Relaxed structures from a DFT study of these cases:
- bis(tert-butylimido)bis(dimethylamido)molybdenum adsorbed on a full inhibitor layer of acetylacetone (enol) (bound by Hacac → C5H7O2* + ½ H2; 2.7 per nm²) on bare W(110)
- the reaction [C5H7O2]* + Mo(NtBu)2(NMe2)2 → NMe2* + [C5H7O2]Mo(NtBu)2(NMe2)* (Mo(NtBu)2(NMe2)2 = bis(tert-butylimido)bis(dimethylamido)molybdenum) at a full inhibitor layer of acetylacetone (enol) (bound by Hacac → C5H7O2* + ½ H2; 2.7 per nm²) on bare W(110)
- the reaction Mo(NtBu)2(NMe2)2 → Mo(NtBu)2(NMe2)* + NMe2* (Mo(NtBu)2(NMe2)2 = bis(tert-butylimido)bis(dimethylamido)molybdenum) at a full inhibitor layer of acetylacetone (enol) (bound by Hacac → C5H7O2* + ½ H2; 2.7 per nm²) on bare W(110)
- the reaction Mo(NtBu)2(NMe2)2 → Mo(NtBu)(NMe2)2* + NtBu* (Mo(NtBu)2(NMe2)2 = bis(tert-butylimido)bis(dimethylamido)molybdenum) at a full inhibitor layer of acetylacetone (enol) (bound by Hacac → C5H7O2* + ½ H2; 2.7 per nm²) on bare W(110)
- bis(tert-butylimido)bis(dimethylamido)molybdenum adsorbed on a full inhibitor layer of acetylacetone (enol) (bound by Hacac → C5H7O2* + ½ H2; 2.7 per nm²), less one molecule per cell, on bare W(110)
- the reaction Mo(NtBu)2(NMe2)2 → Mo(NtBu)2(NMe2)* + NMe2* (Mo(NtBu)2(NMe2)2 = bis(tert-butylimido)bis(dimethylamido)molybdenum) at a full inhibitor layer of acetylacetone (enol) (bound by Hacac → C5H7O2* + ½ H2; 2.7 per nm²), less one molecule per cell, on bare W(110)
- the reaction Mo(NtBu)2(NMe2)2 → Mo(NtBu)(NMe2)2* + NtBu* (Mo(NtBu)2(NMe2)2 = bis(tert-butylimido)bis(dimethylamido)molybdenum) at a full inhibitor layer of acetylacetone (enol) (bound by Hacac → C5H7O2* + ½ H2; 2.7 per nm²), less one molecule per cell, on bare W(110)
- the reaction [C5H7O2]* + Mo(NtBu)2(NMe2)2 → NMe2* + [C5H7O2]Mo(NtBu)2(NMe2)* (Mo(NtBu)2(NMe2)2 = bis(tert-butylimido)bis(dimethylamido)molybdenum) at a full inhibitor layer of acetylacetone (enol) (bound by Hacac → C5H7O2* + ½ H2; 2.7 per nm²), less one molecule per cell, on bare W(110)

They can include metastable forms and reference structures, such as a clean host or a free molecule. Learned potentials proposed many of the starting structures, and made any amorphous part.

A slab (C27H51MoN4O6W84), relaxed in r2SCAN+rVV10 with the first 42 atoms held:
173
Lattice="12.9382 0 0 -5.9863 11.47 0 0 0 30" pbc="T T F"
W 3.862 0.273 6
W 11.586 0.819 6
W 6.373 1.365 6
W 1.159 1.912 6
W 8.883 2.458 6
W 3.669 3.004 6
W -1.545 3.55 6
W 6.179 4.096 6
W 0.965 4.643 6
W 8.69 5.189 6
W 3.476 5.735 6
W -1.738 6.281 6
W 5.986 6.827 6
W 0.772 7.374 6
W 8.497 7.92 6
W 3.283 8.466 6
W -1.931 9.012 6
W 5.793 9.558 6
W 0.579 10.104 6
W -4.635 10.651 6
W 3.09 11.197 6
W 0 0 8.235
W 7.724 0.546 8.235
W 2.51 1.092 8.235
W 10.235 1.639 8.235
W 5.021 2.185 8.235
W -0.193 2.731 8.235
W 7.531 3.277 8.235
W 2.317 3.823 8.235
W 10.042 4.37 8.235
W 4.828 4.916 8.235
W -0.386 5.462 8.235
W 7.338 6.008 8.235
W 2.124 6.554 8.235
W -3.09 7.101 8.235
W 4.635 7.647 8.235
W -0.579 8.193 8.235
W 7.145 8.739 8.235
W 1.931 9.285 8.235
W -3.283 9.832 8.235
W 4.441 10.378 8.235
W -0.772 10.924 8.235
W 8.673 5.196 10.447
W 5.786 9.571 10.448
W 3.841 0.278 10.462
W 11.591 0.83 10.452
W 6.369 1.342 10.499
W 1.153 1.893 10.506
W 8.861 2.464 10.457
W 3.651 2.994 10.46
W -1.542 3.531 10.505
W 6.163 4.07 10.481
W 0.963 4.638 10.484
W 3.461 5.718 10.474
W -1.753 6.257 10.474
W 5.989 6.825 10.456
W 0.776 7.38 10.464
W 8.509 7.929 10.504
W 3.272 8.443 10.457
W -1.921 8.991 10.451
W 0.601 10.107 10.482
W -4.644 10.63 10.532
W 3.096 11.189 10.454
W 4.433 10.311 12.545
W 2.557 1.122 12.637
W 7.543 3.294 12.611
W 4.865 4.936 12.586
W -0.385 5.505 12.598
W 7.314 5.991 12.613
W 4.621 7.644 12.604
W -0.565 8.139 12.588
W -0.814 10.845 12.634
W 7.821 0.524 12.716
W 10.172 1.584 12.658
W 2.291 3.815 12.714
W 9.941 4.363 12.718
W 2.155 6.515 12.715
W -3.134 7.095 12.686
W 7.025 8.719 12.72
W 1.933 9.226 12.7
W -3.165 9.807 12.712
W 4.993 2.104 12.769
W -0.146 2.798 12.751
W 6.902 11.414 12.823
O 11.965 1.498 14.158
O 7.206 1.924 14.162
O -0.869 4.18 14.178
O -3.537 11.216 14.247
O -3.559 8.482 14.31
O 1.4 10.65 14.273
N 2.504 5.164 14.454
H 4.638 4.665 14.6
C 5.359 0.482 14.746
C 10.658 1.57 14.734
C 5.884 1.859 14.748
C -2.193 4.219 14.729
C 8.007 8.543 14.687
C 0.028 10.655 14.67
C -4.879 11.211 14.715
C 10.107 2.908 14.767
C 7.43 9.887 14.797
C 3.799 5.188 15.13
H 0.52 5.51 15.154
H 4.404 0.41 15.261
H 9.144 2.923 15.274
H 4.111 6.201 15.415
H 7.912 6.533 15.439
H 0.063 8.62 15.351
H 6.542 9.885 15.421
C 1.528 5.366 15.525
H 4.65 11.03 15.467
H 1.258 1.658 15.679
H -1.967 6.131 15.675
C -0.289 9.602 15.693
C 10.336 0.563 15.788
C 7.663 7.551 15.764
H 9.254 0.54 15.934
C 0.997 0.624 15.927
H 6.196 3.661 15.852
C -2.267 5.11 15.93
H -1.367 9.542 15.853
C 5.868 2.633 16.029
H 3.738 4.568 16.045
H 6.595 7.585 15.985
H 1.813 6.222 16.148
H 1.518 4.447 16.179
H -0.009 0.609 16.34
H 9.648 5.138 16.309
H 4.863 2.651 16.458
H 0.204 9.825 16.648
H 1.693 0.277 16.698
H -1.608 4.732 16.723
H 8.225 7.766 16.684
H 10.814 0.791 16.75
H 6.545 2.178 16.766
H 5.724 5.367 17.488
H -2.359 11.163 17.586
H 4.122 7.297 17.733
H 5.063 0.666 17.923
Mo 2.274 3.586 18.215
C 4.274 0.069 18.381
H -1.476 2.972 18.488
N 3.317 4.931 18.639
C 5.729 5.223 18.57
H -0.106 1.856 18.654
N 2.836 1.996 18.689
N 0.399 3.892 18.723
H 5.877 4.162 18.775
H -1.088 5.381 18.774
C 4.174 7.175 18.817
H -1.255 10.684 18.886
C -0.519 2.803 19
H 6.568 5.786 18.988
H 0.577 5.969 18.955
C -0.107 5.161 19.212
C 4.407 5.703 19.178
H 3.235 7.529 19.246
H 4.989 7.796 19.197
H -4.277 11.121 19.245
C 3.473 0.906 19.382
C 2.375 0.042 20.017
H 5.173 2.085 20.013
H -0.727 2.722 20.077
H -0.231 5.14 20.304
C 4.403 1.458 20.465
H -3.173 10.67 20.558
H 1.783 0.637 20.715
C 4.428 5.529 20.7
H 4.887 0.644 21.009
H 4.596 4.482 20.956
H 3.473 5.84 21.128
H 5.224 6.133 21.14
H 3.836 2.065 21.173

A slab (C27H51MoN4O6W84), relaxed in r2SCAN+rVV10 with the first 42 atoms held:
173
Lattice="12.9382 0 0 -5.9863 11.47 0 0 0 30" pbc="T T F"
W 3.862 0.273 6
W 11.586 0.819 6
W 6.373 1.365 6
W 1.159 1.912 6
W 8.883 2.458 6
W 3.669 3.004 6
W -1.545 3.55 6
W 6.179 4.096 6
W 0.965 4.643 6
W 8.69 5.189 6
W 3.476 5.735 6
W -1.738 6.281 6
W 5.986 6.827 6
W 0.772 7.374 6
W 8.497 7.92 6
W 3.283 8.466 6
W -1.931 9.012 6
W 5.793 9.558 6
W 0.579 10.104 6
W -4.635 10.651 6
W 3.09 11.197 6
W 0 0 8.235
W 7.724 0.546 8.235
W 2.51 1.092 8.235
W 10.235 1.639 8.235
W 5.021 2.185 8.235
W -0.193 2.731 8.235
W 7.531 3.277 8.235
W 2.317 3.823 8.235
W 10.042 4.37 8.235
W 4.828 4.916 8.235
W -0.386 5.462 8.235
W 7.338 6.008 8.235
W 2.124 6.554 8.235
W -3.09 7.101 8.235
W 4.635 7.647 8.235
W -0.579 8.193 8.235
W 7.145 8.739 8.235
W 1.931 9.285 8.235
W -3.283 9.832 8.235
W 4.441 10.378 8.235
W -0.772 10.924 8.235
W -1.921 8.991 10.448
W 5.785 9.572 10.448
W 3.84 0.28 10.459
W 11.588 0.829 10.453
W 6.37 1.343 10.498
W 1.149 1.893 10.502
W 8.861 2.466 10.46
W 3.653 2.994 10.459
W -1.541 3.53 10.501
W 6.163 4.07 10.485
W 0.966 4.64 10.483
W 8.675 5.195 10.452
W 3.463 5.719 10.476
W -1.752 6.255 10.476
W 5.99 6.825 10.459
W 0.779 7.382 10.463
W 8.508 7.927 10.503
W 3.272 8.442 10.458
W 0.602 10.106 10.482
W -4.647 10.63 10.53
W 3.095 11.188 10.454
W 4.432 10.311 12.546
W 2.552 1.125 12.63
W 7.538 3.298 12.611
W 4.866 4.935 12.593
W -0.386 5.517 12.588
W 7.314 5.989 12.617
W 4.621 7.641 12.604
W -0.562 8.14 12.592
W -0.818 10.845 12.623
W 7.815 0.527 12.721
W 10.164 1.577 12.661
W -0.157 2.798 12.745
W 2.287 3.811 12.699
W 9.951 4.361 12.734
W 2.164 6.512 12.729
W -3.133 7.094 12.684
W 7.024 8.723 12.718
W 1.934 9.223 12.7
W -3.169 9.806 12.705
W 4.991 2.102 12.778
W 6.901 11.421 12.827
O -0.959 4.189 14.124
O 11.969 1.51 14.169
O 7.17 1.924 14.16
O -3.534 11.211 14.236
O -3.564 8.482 14.302
O 1.398 10.642 14.277
N 2.473 5.159 14.449
H 4.608 4.648 14.606
C 5.34 0.459 14.73
C 10.658 1.565 14.74
C 8.003 8.544 14.682
C 0.021 10.637 14.657
C -4.87 11.209 14.718
C 5.853 1.842 14.76
C 10.082 2.889 14.792
C 10.688 4.211 14.752
C 7.432 9.89 14.799
H 4.383 0.371 15.24
C 3.755 5.119 15.161
H 0.502 5.553 15.151
H 9.121 2.882 15.301
H 7.907 6.532 15.425
H 0.055 8.6 15.353
H 6.545 9.891 15.426
H 4.673 11.018 15.448
C 1.452 5.185 15.522
H 4.074 6.103 15.517
H -2.037 6.147 15.645
H 1.294 1.653 15.676
C -0.306 9.586 15.677
C 10.356 0.544 15.786
C 7.66 7.548 15.755
H -1.385 9.525 15.828
H 9.277 0.511 15.945
C 1.032 0.622 15.932
H 6.145 3.61 15.941
C -2.317 5.129 15.932
H 1.305 4.192 15.963
H 3.678 4.434 16.014
H 6.593 7.582 15.981
C 5.836 2.569 16.071
H 3.003 7.912 16.138
H 9.601 5.152 16.318
H 1.774 5.87 16.319
H 0.036 0.617 16.366
H 4.832 2.549 16.497
H 2.625 9.577 16.552
H 0.182 9.803 16.635
H 1.739 0.26 16.69
H 10.843 0.766 16.745
H -1.649 4.791 16.738
H 8.23 7.759 16.671
H 6.517 2.089 16.786
H 4.267 8.957 16.813
C 3.203 8.705 16.862
H -0.147 2.882 17.497
H 2.265 3.599 17.929
H 3.6 6.256 18.056
N 1.443 7.861 18.27
C 2.825 8.266 18.283
H -2.727 9.435 18.337
Mo 0.024 6.824 18.363
C -0.285 2.81 18.578
C 3.717 7.106 18.731
H -3.715 7.18 18.686
H 4.769 7.406 18.738
H -1.003 9.664 18.695
H -1.338 2.993 18.804
N 0.227 5.145 18.838
N -1.677 7.684 18.841
H -0.03 1.794 18.892
H 2.326 10.272 18.933
C 2.077 3.55 19.003
C -1.896 9.111 18.979
H -2.647 5.853 19.182
C 2.975 9.451 19.244
C 0.601 3.835 19.299
C -2.831 6.922 19.284
H 4.009 9.807 19.252
H 2.356 2.554 19.357
H 2.71 4.288 19.497
H 3.437 6.783 19.736
H -2.156 9.368 20.015
H -3.066 7.14 20.335
H 2.698 9.157 20.257
C 0.352 3.773 20.81
H -0.696 3.982 21.03
H 0.602 2.782 21.198
H 0.965 4.516 21.322

A slab (C27H51MoN4O6W84, net moment 1 μB), relaxed in r2SCAN+rVV10 with the first 42 atoms held:
173
Lattice="12.9382 0 0 -5.9863 11.47 0 0 0 30" pbc="T T F"
W 3.862 0.273 6
W 11.586 0.819 6
W 6.373 1.365 6
W 1.159 1.912 6
W 8.883 2.458 6
W 3.669 3.004 6
W -1.545 3.55 6
W 6.179 4.096 6
W 0.965 4.643 6
W 8.69 5.189 6
W 3.476 5.735 6
W -1.738 6.281 6
W 5.986 6.827 6
W 0.772 7.374 6
W 8.497 7.92 6
W 3.283 8.466 6
W -1.931 9.012 6
W 5.793 9.558 6
W 0.579 10.104 6
W -4.635 10.651 6
W 3.09 11.197 6
W 0 0 8.235
W 7.724 0.546 8.235
W 2.51 1.092 8.235
W 10.235 1.639 8.235
W 5.021 2.185 8.235
W -0.193 2.731 8.235
W 7.531 3.277 8.235
W 2.317 3.823 8.235
W 10.042 4.37 8.235
W 4.828 4.916 8.235
W -0.386 5.462 8.235
W 7.338 6.008 8.235
W 2.124 6.554 8.235
W -3.09 7.101 8.235
W 4.635 7.647 8.235
W -0.579 8.193 8.235
W 7.145 8.739 8.235
W 1.931 9.285 8.235
W -3.283 9.832 8.235
W 4.441 10.378 8.235
W -0.772 10.924 8.235
W 8.674 5.196 10.45
W -1.922 8.992 10.45
W 5.786 9.571 10.449
W 3.841 0.28 10.463
W 11.59 0.83 10.453
W 6.37 1.342 10.497
W 1.152 1.894 10.505
W 8.861 2.464 10.457
W 3.652 2.994 10.461
W -1.542 3.53 10.504
W 6.163 4.07 10.482
W 0.965 4.639 10.486
W 3.461 5.718 10.476
W -1.753 6.256 10.475
W 5.991 6.825 10.458
W 0.776 7.381 10.462
W 8.508 7.928 10.504
W 3.271 8.442 10.456
W 0.601 10.107 10.48
W -4.645 10.63 10.531
W 3.096 11.188 10.454
W 4.433 10.309 12.545
W 2.555 1.127 12.635
W 7.541 3.298 12.609
W 4.863 4.935 12.59
W -0.386 5.508 12.594
W 7.313 5.992 12.615
W 4.62 7.641 12.603
W -0.563 8.138 12.588
W -0.815 10.843 12.629
W 7.817 0.524 12.716
W 10.167 1.581 12.659
W -0.149 2.797 12.75
W 2.288 3.818 12.713
W 9.943 4.362 12.724
W 2.158 6.515 12.722
W -3.135 7.096 12.687
W 7.024 8.722 12.724
W 1.933 9.223 12.697
W -3.168 9.808 12.708
W 4.994 2.104 12.775
W 6.902 11.418 12.823
O 11.966 1.499 14.159
O 7.174 1.921 14.152
O -0.901 4.18 14.157
O -3.533 11.217 14.243
O -3.561 8.486 14.307
O 1.403 10.645 14.271
N 2.469 5.192 14.462
H 4.606 4.694 14.609
C 10.657 1.562 14.734
C 10.725 4.21 14.735
C 8.005 8.551 14.689
C 0.032 10.638 14.667
C -4.871 11.218 14.716
C 5.353 0.456 14.754
C 5.86 1.839 14.759
C 10.096 2.895 14.774
C 7.434 9.898 14.803
C 3.761 5.19 15.153
H 0.5 5.6 15.161
H 4.396 0.372 15.265
H 9.136 2.904 15.284
H 0.053 8.586 15.302
H 7.907 6.542 15.442
H 6.547 9.899 15.429
C 1.474 5.319 15.546
H 4.074 6.195 15.459
H 4.65 11.017 15.454
H 1.278 1.673 15.66
H -1.977 6.123 15.676
C -0.282 9.565 15.67
C 10.343 0.549 15.785
C 7.665 7.56 15.769
H -1.357 9.517 15.849
H 9.263 0.529 15.942
C 1.016 0.642 15.923
H 6.156 3.638 15.873
C -2.282 5.104 15.934
C 5.846 2.605 16.044
H 3.7 4.551 16.047
H 6.599 7.598 15.998
H 1.375 4.371 16.101
H 1.798 6.098 16.249
H 0.014 0.637 16.345
H 9.633 5.138 16.31
H 4.846 2.604 16.484
H 0.233 9.759 16.62
H 1.718 0.298 16.692
H 10.831 0.769 16.743
H -1.629 4.725 16.73
H 8.235 7.774 16.684
H 6.535 2.154 16.773
H 5.771 5.404 17.417
H 5.098 0.393 17.827
H -2.372 10.904 17.773
H 4.057 7.194 17.898
H -1.266 2.784 18.399
C -1.593 11.291 18.432
Mo 2.479 3.374 18.466
C 5.896 5.23 18.487
H 6.147 4.178 18.638
H -0.891 5.207 18.677
H 0.063 1.667 18.765
N 0.574 3.702 18.83
N 3.535 4.742 18.776
H 6.726 5.846 18.841
N 3.06 1.776 18.907
H -1.064 10.443 18.876
C -0.38 2.626 19.03
H 0.748 5.782 19.04
C 4.23 7.042 18.966
C 0.029 4.986 19.231
C 4.609 5.581 19.24
H 5.03 7.713 19.289
C 3.785 0.7 19.528
H 3.317 7.305 19.503
H -3.975 10.942 19.723
H 5.579 1.872 19.826
H -0.72 2.582 20.074
H -0.224 4.989 20.301
C 4.892 1.265 20.42
C -3.188 11.346 20.364
C 4.805 5.363 20.743
H 5.456 0.459 20.896
H 5.093 4.329 20.937
H -2.677 10.515 20.856
H 2.334 0.503 21.126
H 5.587 6.024 21.124
H 4.46 1.898 21.198
H 3.879 5.571 21.281

A slab (C27H51MoN4O6W84), relaxed in r2SCAN+rVV10 with the first 42 atoms held:
173
Lattice="12.9382 0 0 -5.9863 11.47 0 0 0 30" pbc="T T F"
W 3.862 0.273 6
W 11.586 0.819 6
W 6.373 1.365 6
W 1.159 1.912 6
W 8.883 2.458 6
W 3.669 3.004 6
W -1.545 3.55 6
W 6.179 4.096 6
W 0.965 4.643 6
W 8.69 5.189 6
W 3.476 5.735 6
W -1.738 6.281 6
W 5.986 6.827 6
W 0.772 7.374 6
W 8.497 7.92 6
W 3.283 8.466 6
W -1.931 9.012 6
W 5.793 9.558 6
W 0.579 10.104 6
W -4.635 10.651 6
W 3.09 11.197 6
W 0 0 8.235
W 7.724 0.546 8.235
W 2.51 1.092 8.235
W 10.235 1.639 8.235
W 5.021 2.185 8.235
W -0.193 2.731 8.235
W 7.531 3.277 8.235
W 2.317 3.823 8.235
W 10.042 4.37 8.235
W 4.828 4.916 8.235
W -0.386 5.462 8.235
W 7.338 6.008 8.235
W 2.124 6.554 8.235
W -3.09 7.101 8.235
W 4.635 7.647 8.235
W -0.579 8.193 8.235
W 7.145 8.739 8.235
W 1.931 9.285 8.235
W -3.283 9.832 8.235
W 4.441 10.378 8.235
W -0.772 10.924 8.235
W 3.84 0.252 10.442
W 3.663 3.007 10.414
W 11.585 0.841 10.497
W 6.38 1.377 10.49
W 1.134 1.855 10.451
W 8.846 2.474 10.498
W -1.561 3.543 10.51
W 6.155 4.109 10.451
W 0.963 4.666 10.482
W 8.663 5.186 10.464
W 3.468 5.739 10.488
W -1.734 6.286 10.455
W 5.988 6.826 10.463
W 0.793 7.381 10.51
W 8.514 7.925 10.476
W 3.273 8.462 10.49
W -1.907 8.991 10.451
W 5.801 9.598 10.453
W 0.582 10.106 10.48
W -4.637 10.615 10.519
W 3.108 11.216 10.477
W 2.328 3.694 12.528
W 7.792 0.528 12.644
W 2.516 1.067 12.566
W 4.988 2.135 12.608
W -0.075 2.723 12.644
W 7.302 5.965 12.642
W -3.096 7.093 12.589
W 4.664 7.677 12.59
W 4.504 10.409 12.607
W -0.765 10.88 12.618
W 10.069 4.425 12.657
W 4.773 4.957 12.678
W -0.359 5.499 12.696
W -0.489 8.181 12.696
W 7.081 8.649 12.654
W 1.986 9.278 12.743
W -3.16 9.793 12.709
W 10.185 1.691 12.818
W 7.401 3.375 12.772
W 12.906 0.001 12.918
W 2.232 6.534 12.926
N 2.984 4.893 14.002
O -4.024 11.085 14.102
O 0.422 11.402 14.184
O 8.466 1.606 14.299
O -0.057 4.192 14.255
O -3.408 8.339 14.296
O -0.39 1.648 14.36
H 4.537 9.377 14.44
C 10.675 3.222 14.482
C 5.551 0.966 14.575
C 6.161 2.314 14.557
C -1.4 4.438 14.56
H -1.058 7.505 14.606
C 8.199 8.11 14.662
C 11.207 1.848 14.764
C 7.601 2.648 14.792
C 7.387 9.265 14.807
C -5.23 10.705 14.846
H 4.141 11.156 14.785
H -0.868 9.297 14.919
H 3.692 2.475 15.011
N 2.53 9.816 14.99
H 9.802 3.379 15.094
C 3.949 10.107 15.065
H 5.575 2.975 15.181
H 8.442 6.018 15.179
H 1.971 2.632 15.296
H 5.204 4.707 15.258
Mo 2.072 7.869 15.327
H 6.467 9.072 15.349
C 3.054 4.494 15.449
C -0.885 8.304 15.4
H 3.668 0.527 15.625
C 2.955 2.987 15.613
C 7.995 6.934 15.579
H 1.31 5.782 15.681
H 6.93 6.757 15.717
C 4.741 0.529 15.794
H 8.045 0.22 15.868
C -1.551 5.185 15.866
H -2.54 5.635 15.946
C 4.407 4.98 15.963
H -0.798 5.964 15.958
H 4.411 6.062 16.026
H -1.804 8.247 15.989
H -0.967 10.978 16.047
H 4.362 9.952 16.067
C 1.919 10.629 16.069
H 0.894 0.895 16.246
C 10.976 1.397 16.181
C 7.836 3.109 16.214
N 0.285 8.019 16.159
H 0.868 10.414 16.172
C -5.096 11.276 16.236
H 11.342 0.389 16.344
C 1.864 5.033 16.259
H 9.917 1.43 16.431
H 8.804 3.562 16.42
H 7.081 3.86 16.449
H 1.133 4.244 16.428
H 8.445 7.143 16.562
H 4.953 1.16 16.662
H 3.095 2.728 16.667
H -1.416 4.491 16.705
N 3.164 7.7 16.73
H -4.158 10.91 16.673
H 11.518 2.058 16.87
H 7.705 2.275 16.918
H 4.646 4.546 16.939
H 7.033 10.92 16.874
H 2.42 10.378 17.002
H 5.739 8.519 17.102
H 2.163 5.449 17.213
H 5.738 6.783 17.443
C 0.052 8.083 17.59
C 5.408 7.754 17.805
H -0.853 7.521 17.858
H -0.094 9.12 17.929
C 3.888 7.798 17.992
H 0.897 7.664 18.128
H 3.963 9.975 18.211
H 3.763 5.676 18.511
C 3.551 9.107 18.729
H 5.901 7.942 18.762
H 2.474 9.238 18.835
C 3.495 6.642 18.932
H 2.425 6.645 19.146
H 3.993 9.078 19.728
H 4.027 6.757 19.879

A slab (C15H21O6W84), relaxed in r2SCAN+rVV10 with the first 42 atoms held:
126
Lattice="12.9382 0 0 -5.9863 11.47 0 0 0 25" pbc="T T F"
W 3.862 0.273 6
W 11.586 0.819 6
W 6.373 1.365 6
W 1.159 1.912 6
W 8.883 2.458 6
W 3.669 3.004 6
W -1.545 3.55 6
W 6.179 4.096 6
W 0.965 4.643 6
W 8.69 5.189 6
W 3.476 5.735 6
W -1.738 6.281 6
W 5.986 6.827 6
W 0.772 7.374 6
W 8.497 7.92 6
W 3.283 8.466 6
W -1.931 9.012 6
W 5.793 9.558 6
W 0.579 10.104 6
W -4.635 10.651 6
W 3.09 11.197 6
W 0 0 8.235
W 7.724 0.546 8.235
W 2.51 1.092 8.235
W 10.235 1.639 8.235
W 5.021 2.185 8.235
W -0.193 2.731 8.235
W 7.531 3.277 8.235
W 2.317 3.823 8.235
W 10.042 4.37 8.235
W 4.828 4.916 8.235
W -0.386 5.462 8.235
W 7.338 6.008 8.235
W 2.124 6.554 8.235
W -3.09 7.101 8.235
W 4.635 7.647 8.235
W -0.579 8.193 8.235
W 7.145 8.739 8.235
W 1.931 9.285 8.235
W -3.283 9.832 8.235
W 4.441 10.378 8.235
W -0.772 10.924 8.235
W 11.591 0.829 10.447
W 3.648 2.996 10.443
W 8.668 5.198 10.444
W 5.782 9.569 10.45
W 3.843 0.273 10.464
W 6.374 1.351 10.506
W 1.145 1.878 10.497
W 8.862 2.469 10.462
W -1.536 3.537 10.515
W 6.161 4.079 10.483
W 0.959 4.63 10.476
W 3.474 5.729 10.461
W -1.749 6.256 10.48
W 5.987 6.827 10.469
W 0.775 7.367 10.47
W 8.504 7.926 10.51
W 3.279 8.453 10.452
W -1.918 8.987 10.453
W 0.603 10.11 10.485
W -4.643 10.625 10.526
W 3.096 11.196 10.459
W 4.427 10.31 12.545
W 2.551 1.097 12.63
W 7.547 3.29 12.642
W 2.363 3.804 12.599
W 4.829 4.932 12.626
W 7.297 5.97 12.618
W 2.114 6.529 12.622
W 4.597 7.628 12.622
W -0.569 8.128 12.589
W -0.808 10.857 12.642
W 7.837 0.549 12.723
W 10.203 1.596 12.663
W 4.977 2.14 12.738
W -0.115 2.789 12.733
W 9.965 4.383 12.677
W -0.327 5.465 12.677
W -3.128 7.093 12.69
W 7.015 8.721 12.719
W 1.919 9.246 12.703
W -3.158 9.801 12.706
W 6.903 11.402 12.823
O 11.982 1.5 14.136
O 7.305 1.959 14.237
O -3.513 11.21 14.246
O -0.608 4.18 14.308
O -3.565 8.482 14.302
O 1.364 10.671 14.254
C 5.378 0.575 14.739
C 10.689 1.649 14.734
C 5.937 1.935 14.696
C 10.22 3.024 14.73
C -1.983 4.285 14.68
C 7.998 8.548 14.675
C 0.004 10.728 14.686
C -4.854 11.215 14.711
C 7.433 9.902 14.785
H 9.267 3.105 15.246
H 4.423 0.534 15.256
H 7.889 6.544 15.433
H 0.003 8.711 15.412
H 6.549 9.91 15.416
H 4.628 11.144 15.543
H -1.764 6.219 15.586
H 1.291 1.668 15.661
H 6.101 3.816 15.699
C -0.329 9.706 15.733
C 10.348 0.696 15.83
C -2.15 5.228 15.841
C 7.649 7.563 15.756
C 1.034 0.637 15.919
C 5.757 2.801 15.911
H -1.406 9.671 15.896
H 9.268 0.716 15.987
H 6.583 7.601 15.977
H 9.734 5.325 16.1
H 4.7 2.853 16.175
H 0.035 0.627 16.346
H 1.737 0.279 16.681
H -1.605 4.853 16.716
H 8.217 7.778 16.671
H 0.172 9.941 16.681
H 10.842 0.948 16.776
H 6.316 2.402 16.768
